Relaxed structures from a DFT study of CH2C(O)O adsorbed on Mo(110)

They can include metastable forms and reference structures, such as a clean host or a free molecule. Learned potentials proposed many of the starting structures, and made any amorphous part.

A slab (C2H2Mo64O2), relaxed in rev-vdW-DF2 with the first 32 atoms held:
70
Lattice="10.9074 0 0 -3.6358 10.2836 0 0 0 22.5" pbc="T T F"
Mo 0 0 6
Mo 2.727 0 6
Mo 5.454 0 6
Mo 8.181 0 6
Mo -0.909 2.571 6
Mo 1.818 2.571 6
Mo 4.545 2.571 6
Mo 7.272 2.571 6
Mo -1.818 5.142 6
Mo 0.909 5.142 6
Mo 3.636 5.142 6
Mo 6.363 5.142 6
Mo -2.727 7.713 6
Mo 0 7.713 6
Mo 2.727 7.713 6
Mo 5.454 7.713 6
Mo 0.909 1.285 8.226
Mo 3.636 1.285 8.226
Mo 6.363 1.285 8.226
Mo 9.089 1.285 8.226
Mo 0 3.856 8.226
Mo 2.727 3.856 8.226
Mo 5.454 3.856 8.226
Mo 8.181 3.856 8.226
Mo -0.909 6.427 8.226
Mo 1.818 6.427 8.226
Mo 4.545 6.427 8.226
Mo 7.272 6.427 8.226
Mo -1.818 8.998 8.226
Mo 0.909 8.998 8.226
Mo 3.636 8.998 8.226
Mo 6.363 8.998 8.226
Mo 8.189 0.023 10.447
Mo 0.895 5.121 10.43
Mo 6.353 5.147 10.444
Mo -2.727 7.717 10.439
Mo 0.008 0.005 10.463
Mo -0.908 2.57 10.461
Mo 1.828 2.562 10.473
Mo 4.542 2.574 10.464
Mo 7.268 2.574 10.461
Mo 9.078 5.143 10.453
Mo 3.612 5.15 10.492
Mo 0.014 7.712 10.472
Mo 2.727 7.721 10.505
Mo 5.447 7.718 10.472
Mo -0.888 10.279 10.461
Mo 1.825 10.279 10.479
Mo 0.919 1.298 12.602
Mo 3.663 1.278 12.608
Mo 6.379 1.275 12.608
Mo 9.083 1.294 12.6
Mo -0.032 3.815 12.564
Mo 2.757 3.855 12.64
Mo 5.449 3.889 12.589
Mo 8.167 3.85 12.595
Mo -0.98 6.403 12.566
Mo 4.655 6.466 12.641
Mo 7.258 6.452 12.599
Mo -1.789 8.989 12.597
Mo 6.425 9.037 12.573
Mo 3.666 9.078 12.629
Mo 1.699 6.311 12.662
Mo 0.877 9.022 12.694
O 3.783 7.602 14.315
O 1.484 7.777 14.39
C 2.587 7.049 14.575
C 2.412 5.655 14.846
H 3.308 5.088 15.118
H 1.495 5.381 15.37

A slab (C2H2Mo64O2), relaxed in rev-vdW-DF2 with the first 32 atoms held:
70
Lattice="10.9074 0 0 -3.6358 10.2836 0 0 0 22.5" pbc="T T F"
Mo 0 0 6
Mo 2.727 0 6
Mo 5.454 0 6
Mo 8.181 0 6
Mo -0.909 2.571 6
Mo 1.818 2.571 6
Mo 4.545 2.571 6
Mo 7.272 2.571 6
Mo -1.818 5.142 6
Mo 0.909 5.142 6
Mo 3.636 5.142 6
Mo 6.363 5.142 6
Mo -2.727 7.713 6
Mo 0 7.713 6
Mo 2.727 7.713 6
Mo 5.454 7.713 6
Mo 0.909 1.285 8.226
Mo 3.636 1.285 8.226
Mo 6.363 1.285 8.226
Mo 9.089 1.285 8.226
Mo 0 3.856 8.226
Mo 2.727 3.856 8.226
Mo 5.454 3.856 8.226
Mo 8.181 3.856 8.226
Mo -0.909 6.427 8.226
Mo 1.818 6.427 8.226
Mo 4.545 6.427 8.226
Mo 7.272 6.427 8.226
Mo -1.818 8.998 8.226
Mo 0.909 8.998 8.226
Mo 3.636 8.998 8.226
Mo 6.363 8.998 8.226
Mo 2.738 0.016 10.444
Mo 6.346 5.119 10.43
Mo -0.909 2.576 10.451
Mo 1.815 2.574 10.467
Mo 4.544 2.57 10.463
Mo 7.274 2.566 10.46
Mo 3.63 5.142 10.46
Mo 9.083 5.146 10.467
Mo 0.896 5.152 10.452
Mo -2.717 7.727 10.506
Mo -0.017 7.722 10.484
Mo 2.731 7.715 10.451
Mo 5.46 7.708 10.467
Mo -3.621 10.271 10.483
Mo 1.822 10.282 10.467
Mo 4.559 10.276 10.452
Mo 0.939 1.317 12.566
Mo 3.646 1.299 12.605
Mo 6.364 1.288 12.594
Mo 9.104 1.3 12.596
Mo 5.435 3.83 12.58
Mo 8.189 3.826 12.597
Mo -0.032 3.908 12.605
Mo 2.729 3.859 12.594
Mo 7.199 6.325 12.601
Mo 1.826 6.446 12.596
Mo 4.514 6.425 12.597
Mo 0.928 9.037 12.566
Mo 3.695 8.986 12.605
Mo -0.834 6.395 12.672
Mo -1.781 9.051 12.706
Mo 6.307 9.058 12.672
O -1.466 7.573 14.381
O 7.629 8.855 14.382
C 8.116 7.622 14.618
C 7.346 6.532 15.006
H 7.867 5.655 15.388
H 6.346 6.731 15.388

A slab (C2H2Mo64O2), relaxed in rev-vdW-DF2 with the first 32 atoms held:
70
Lattice="10.9074 0 0 -3.6358 10.2836 0 0 0 22.5" pbc="T T F"
Mo 0 0 6
Mo 2.727 0 6
Mo 5.454 0 6
Mo 8.181 0 6
Mo -0.909 2.571 6
Mo 1.818 2.571 6
Mo 4.545 2.571 6
Mo 7.272 2.571 6
Mo -1.818 5.142 6
Mo 0.909 5.142 6
Mo 3.636 5.142 6
Mo 6.363 5.142 6
Mo -2.727 7.713 6
Mo 0 7.713 6
Mo 2.727 7.713 6
Mo 5.454 7.713 6
Mo 0.909 1.285 8.226
Mo 3.636 1.285 8.226
Mo 6.363 1.285 8.226
Mo 9.089 1.285 8.226
Mo 0 3.856 8.226
Mo 2.727 3.856 8.226
Mo 5.454 3.856 8.226
Mo 8.181 3.856 8.226
Mo -0.909 6.427 8.226
Mo 1.818 6.427 8.226
Mo 4.545 6.427 8.226
Mo 7.272 6.427 8.226
Mo -1.818 8.998 8.226
Mo 0.909 8.998 8.226
Mo 3.636 8.998 8.226
Mo 6.363 8.998 8.226
Mo 8.173 0.005 10.449
Mo 9.99 2.568 10.448
Mo 6.375 5.161 10.432
Mo 2.728 7.706 10.448
Mo -0.914 10.274 10.449
Mo 5.441 0.007 10.482
Mo 10.902 0.003 10.463
Mo 1.826 2.563 10.47
Mo 4.542 2.564 10.508
Mo 7.26 2.578 10.478
Mo -1.815 5.143 10.462
Mo 0.919 5.134 10.457
Mo 3.65 5.138 10.46
Mo -2.724 7.717 10.464
Mo 0.003 7.71 10.469
Mo 5.454 7.716 10.457
Mo 0.898 1.266 12.568
Mo 9.051 1.29 12.613
Mo -0.03 3.847 12.59
Mo 2.643 3.852 12.644
Mo 8.207 3.861 12.59
Mo -0.916 6.425 12.601
Mo 1.833 6.384 12.602
Mo 4.548 6.425 12.587
Mo 7.29 6.456 12.586
Mo -1.82 8.993 12.6
Mo 0.886 8.953 12.565
Mo 3.627 8.98 12.593
Mo 6.356 9 12.593
Mo 6.438 1.183 12.661
Mo 3.619 1.319 12.715
Mo 5.483 3.943 12.653
O 5.082 1.268 14.402
C 4.599 2.5 14.655
C 3.162 2.596 14.725
O 5.403 3.512 14.692
H 2.783 3.603 14.994
H 2.627 1.799 15.247

A slab (C2H2Mo64O2), relaxed in rev-vdW-DF2 with the first 32 atoms held:
70
Lattice="10.9074 0 0 -3.6358 10.2836 0 0 0 22.5" pbc="T T F"
Mo 0 0 6
Mo 2.727 0 6
Mo 5.454 0 6
Mo 8.181 0 6
Mo -0.909 2.571 6
Mo 1.818 2.571 6
Mo 4.545 2.571 6
Mo 7.272 2.571 6
Mo -1.818 5.142 6
Mo 0.909 5.142 6
Mo 3.636 5.142 6
Mo 6.363 5.142 6
Mo -2.727 7.713 6
Mo 0 7.713 6
Mo 2.727 7.713 6
Mo 5.454 7.713 6
Mo 0.909 1.285 8.226
Mo 3.636 1.285 8.226
Mo 6.363 1.285 8.226
Mo 9.089 1.285 8.226
Mo 0 3.856 8.226
Mo 2.727 3.856 8.226
Mo 5.454 3.856 8.226
Mo 8.181 3.856 8.226
Mo -0.909 6.427 8.226
Mo 1.818 6.427 8.226
Mo 4.545 6.427 8.226
Mo 7.272 6.427 8.226
Mo -1.818 8.998 8.226
Mo 0.909 8.998 8.226
Mo 3.636 8.998 8.226
Mo 6.363 8.998 8.226
Mo 3.652 5.165 10.43
Mo 7.261 10.268 10.444
Mo 2.712 0.013 10.483
Mo 5.44 0.008 10.452
Mo 8.176 0.002 10.467
Mo -0.892 2.562 10.483
Mo 1.808 2.557 10.507
Mo 4.538 2.576 10.467
Mo 7.267 2.569 10.451
Mo -1.806 5.131 10.452
Mo 0.916 5.137 10.467
Mo 6.368 5.141 10.46
Mo -2.724 7.709 10.467
Mo 0 7.708 10.451
Mo 2.725 7.718 10.46
Mo 5.455 7.714 10.463
Mo 9.07 1.247 12.566
Mo 6.303 1.298 12.605
Mo 8.172 3.837 12.596
Mo 5.485 3.859 12.597
Mo 2.8 3.958 12.601
Mo -0.878 6.376 12.605
Mo 7.27 6.424 12.594
Mo 1.809 6.458 12.597
Mo 4.563 6.454 12.58
Mo -1.848 8.967 12.566
Mo 0.894 8.984 12.596
Mo 3.634 8.995 12.595
Mo 6.352 8.984 12.604
Mo 0.871 1.232 12.706
Mo 3.691 1.225 12.672
Mo -0.075 3.888 12.672
O 2.37 1.427 14.382
O 0.558 2.71 14.38
C 1.883 2.661 14.619
C 2.653 3.75 15.007
H 3.653 3.552 15.39
H 2.131 4.627 15.389

A slab (C2H2Mo64O2), relaxed in rev-vdW-DF2 with the first 32 atoms held:
70
Lattice="10.9074 0 0 -3.6358 10.2836 0 0 0 22.5" pbc="T T F"
Mo 0 0 6
Mo 2.727 0 6
Mo 5.454 0 6
Mo 8.181 0 6
Mo -0.909 2.571 6
Mo 1.818 2.571 6
Mo 4.545 2.571 6
Mo 7.272 2.571 6
Mo -1.818 5.142 6
Mo 0.909 5.142 6
Mo 3.636 5.142 6
Mo 6.363 5.142 6
Mo -2.727 7.713 6
Mo 0 7.713 6
Mo 2.727 7.713 6
Mo 5.454 7.713 6
Mo 0.909 1.285 8.226
Mo 3.636 1.285 8.226
Mo 6.363 1.285 8.226
Mo 9.089 1.285 8.226
Mo 0 3.856 8.226
Mo 2.727 3.856 8.226
Mo 5.454 3.856 8.226
Mo 8.181 3.856 8.226
Mo -0.909 6.427 8.226
Mo 1.818 6.427 8.226
Mo 4.545 6.427 8.226
Mo 7.272 6.427 8.226
Mo -1.818 8.998 8.226
Mo 0.909 8.998 8.226
Mo 3.636 8.998 8.226
Mo 6.363 8.998 8.226
Mo 5.453 0.002 10.441
Mo 1.829 2.592 10.429
Mo 5.451 7.693 10.449
Mo 8.175 0.002 10.471
Mo 10.901 0.008 10.508
Mo -0.897 2.562 10.497
Mo 4.551 2.568 10.456
Mo 7.282 2.566 10.455
Mo 0.898 5.146 10.473
Mo 3.636 5.143 10.461
Mo 6.369 5.137 10.458
Mo 9.087 5.144 10.457
Mo -0.018 7.72 10.466
Mo 2.72 7.706 10.465
Mo 8.177 7.713 10.461
Mo -0.914 10.281 10.458
Mo 1.009 1.287 12.649
Mo 3.657 1.301 12.571
Mo 6.397 1.263 12.618
Mo -0.014 3.889 12.592
Mo 2.747 3.884 12.578
Mo 5.454 3.866 12.591
Mo 8.152 3.864 12.594
Mo -0.922 6.441 12.605
Mo 1.822 6.411 12.6
Mo 4.546 6.414 12.597
Mo 7.265 6.458 12.61
Mo 6.372 8.927 12.602
Mo 0.905 9.01 12.596
Mo 3.57 8.968 12.57
Mo 8.924 1.28 12.734
Mo -1.766 8.991 12.672
O -0.275 1.932 14.362
O 6.08 10.175 14.381
C -0.1 0.627 14.571
C 1.225 0.108 14.723
H -2.358 9.308 14.958
H 1.936 0.716 15.286
